Relaxed structures: PtAl4Si

One point defect at a time was put into PtAl4Si: Al-on-Si antisite; Pt vacancy; Si interstitial. The perfect cell has 24 atoms. Its lattice was held, and the atoms relaxed.

PtAl4Si (R-3m), relaxed in PBEsol:
{"group": "R-3m", "cell": {"a": 4.229, "c": 20.28}, "sites": [["Al", "6c", 0, 0, 0.122], ["Al", "6c", 0, 0, 0.3691], ["Pt", "3a", 0, 0, 0], ["Si", "3b", 0, 0, 0.5]]}

PtAl4Si (R-3m), relaxed in r2SCAN+SOC:
{"group": "R-3m", "cell": {"a": 4.223, "c": 20.36}, "sites": [["Al", "6c", 0, 0, 0.121], ["Al", "6c", 0, 0, 0.3689], ["Pt", "3a", 0, 0, 0], ["Si", "3b", 0, 0, 0.5]]}

A neutral Al-on-Si antisite in PtAl4Si (R-3m), 24-atom cell, relaxed in r2SCAN:
{"group": "R-3m", "cell": {"a": 8.453, "c": 20.367}, "sites": [["Al", "3a", 0, 0, 0], ["Al", "6c", 0, 0, 0.1328], ["Al", "6c", 0, 0, 0.3789], ["Al", "18h", 0.0006, 0.5003, 0.1307], ["Al", "18h", 0.004, 0.502, 0.379], ["Pt", "3b", 0, 0, 0.5], ["Pt", "9d", 0, 0.5, 0.5], ["Si", "9e", 0, 0.5, 0]]}

A neutral Al-on-Si antisite in PtAl4Si (R-3m), 24-atom cell, relaxed in PBEsol:
{"group": "R-3m", "cell": {"a": 8.458, "c": 20.28}, "sites": [["Al", "3a", 0, 0, 0], ["Al", "6c", 0, 0, 0.1329], ["Al", "6c", 0, 0, 0.378], ["Al", "18h", 0.0007, 0.5003, 0.1305], ["Al", "18h", 0.0049, 0.5025, 0.3783], ["Pt", "3b", 0, 0, 0.5], ["Pt", "9d", 0, 0.5, 0.5], ["Si", "9e", 0, 0.5, 0]]}

A neutral Al-on-Si antisite in PtAl4Si (R-3m), 24-atom cell, relaxed in r2SCAN+SOC:
{"group": "R-3m", "cell": {"a": 8.446, "c": 20.36}, "sites": [["Al", "3a", 0, 0, 0], ["Al", "6c", 0, 0, 0.1328], ["Al", "6c", 0, 0, 0.3792], ["Al", "18h", 0.0006, 0.5003, 0.1309], ["Al", "18h", 0.0037, 0.5019, 0.3792], ["Pt", "3b", 0, 0, 0.5], ["Pt", "9d", 0, 0.5, 0.5], ["Si", "9e", 0, 0.5, 0]]}

A neutral Pt vacancy in PtAl4Si (R-3m), 24-atom cell, relaxed in r2SCAN:
{"group": "R-3m", "cell": {"a": 8.453, "c": 20.367}, "sites": [["Al", "6c", 0, 0, 0.0841], ["Al", "6c", 0, 0, 0.3711], ["Al", "18h", 0.003, 0.5015, 0.8784], ["Al", "18h", 0.0057, 0.5028, 0.3682], ["Pt", "9e", 0, 0.5, 0], ["Si", "3b", 0, 0, 0.5], ["Si", "9d", 0, 0.5, 0.5]]}

A neutral Pt vacancy in PtAl4Si (R-3m), 24-atom cell, relaxed in PBEsol:
{"group": "R-3m", "cell": {"a": 8.458, "c": 20.28}, "sites": [["Al", "6c", 0, 0, 0.0902], ["Al", "6c", 0, 0, 0.3709], ["Al", "18h", 0.0031, 0.5015, 0.8778], ["Al", "18h", 0.0032, 0.5016, 0.3681], ["Pt", "9e", 0, 0.5, 0], ["Si", "3b", 0, 0, 0.5], ["Si", "9d", 0, 0.5, 0.5]]}

A neutral Pt vacancy in PtAl4Si (R-3m), 24-atom cell, relaxed in r2SCAN+SOC:
{"group": "R-3m", "cell": {"a": 8.446, "c": 20.36}, "sites": [["Al", "6c", 0, 0, 0.084], ["Al", "6c", 0, 0, 0.3709], ["Al", "18h", 0.003, 0.5015, 0.8785], ["Al", "18h", 0.006, 0.503, 0.3681], ["Pt", "9e", 0, 0.5, 0], ["Si", "3b", 0, 0, 0.5], ["Si", "9d", 0, 0.5, 0.5]]}

A neutral Si interstitial in PtAl4Si (R-3m), 24-atom cell, relaxed in r2SCAN:
{"group": "R3m", "cell": {"a": 8.453, "c": 20.367}, "sites": [["Al", "3a", 0, 0, 0.119], ["Al", "3a", 0, 0, 0.3701], ["Al", "3a", 0, 0, 0.6163], ["Al", "3a", 0, 0, 0.8721], ["Al", "9b", 0.0021, 0.501, 0.1275], ["Al", "9b", 0.0024, 0.5012, 0.8809], ["Al", "9b", 0.1685, 0.3371, 0.9645], ["Al", "9b", 0.1753, 0.3507, 0.7029], ["Pt", "3a", 0, 0, 0.9945], ["Pt", "9b", 0.1714, 0.3427, 0.3377], ["Si", "3a", 0, 0, 0.4975], ["Si", "3a", 0, 0, 0.738], ["Si", "9b", 0.1736, 0.3473, 0.8353]]}

A neutral Si interstitial in PtAl4Si (R-3m), 24-atom cell, relaxed in PBEsol:
{"group": "R3m", "cell": {"a": 8.458, "c": 20.28}, "sites": [["Al", "3a", 0, 0, 0.1195], ["Al", "3a", 0, 0, 0.3697], ["Al", "3a", 0, 0, 0.6166], ["Al", "3a", 0, 0, 0.8727], ["Al", "9b", 0.0023, 0.5012, 0.8803], ["Al", "9b", 0.0042, 0.5021, 0.1281], ["Al", "9b", 0.1688, 0.3375, 0.9644], ["Al", "9b", 0.1752, 0.3504, 0.7027], ["Pt", "3a", 0, 0, 0.9947], ["Pt", "9b", 0.1715, 0.3429, 0.3377], ["Si", "3a", 0, 0, 0.4973], ["Si", "3a", 0, 0, 0.7394], ["Si", "9b", 0.1728, 0.3456, 0.835]]}

A neutral Si interstitial in PtAl4Si (R-3m), 24-atom cell, relaxed in r2SCAN+SOC:
{"group": "R3m", "cell": {"a": 8.446, "c": 20.36}, "sites": [["Al", "3a", 0, 0, 0.1165], ["Al", "3a", 0, 0, 0.3722], ["Al", "3a", 0, 0, 0.6187], ["Al", "3a", 0, 0, 0.87], ["Al", "9b", 0.0021, 0.501, 0.6275], ["Al", "9b", 0.0027, 0.5013, 0.3811], ["Al", "9b", 0.1685, 0.337, 0.4646], ["Al", "9b", 0.1753, 0.3507, 0.2027], ["Pt", "3a", 0, 0, 0.4944], ["Pt", "9b", 0.1714, 0.3428, 0.8378], ["Si", "3a", 0, 0, 0.238], ["Si", "3a", 0, 0, 0.9976], ["Si", "9b", 0.1737, 0.3473, 0.3353]]}
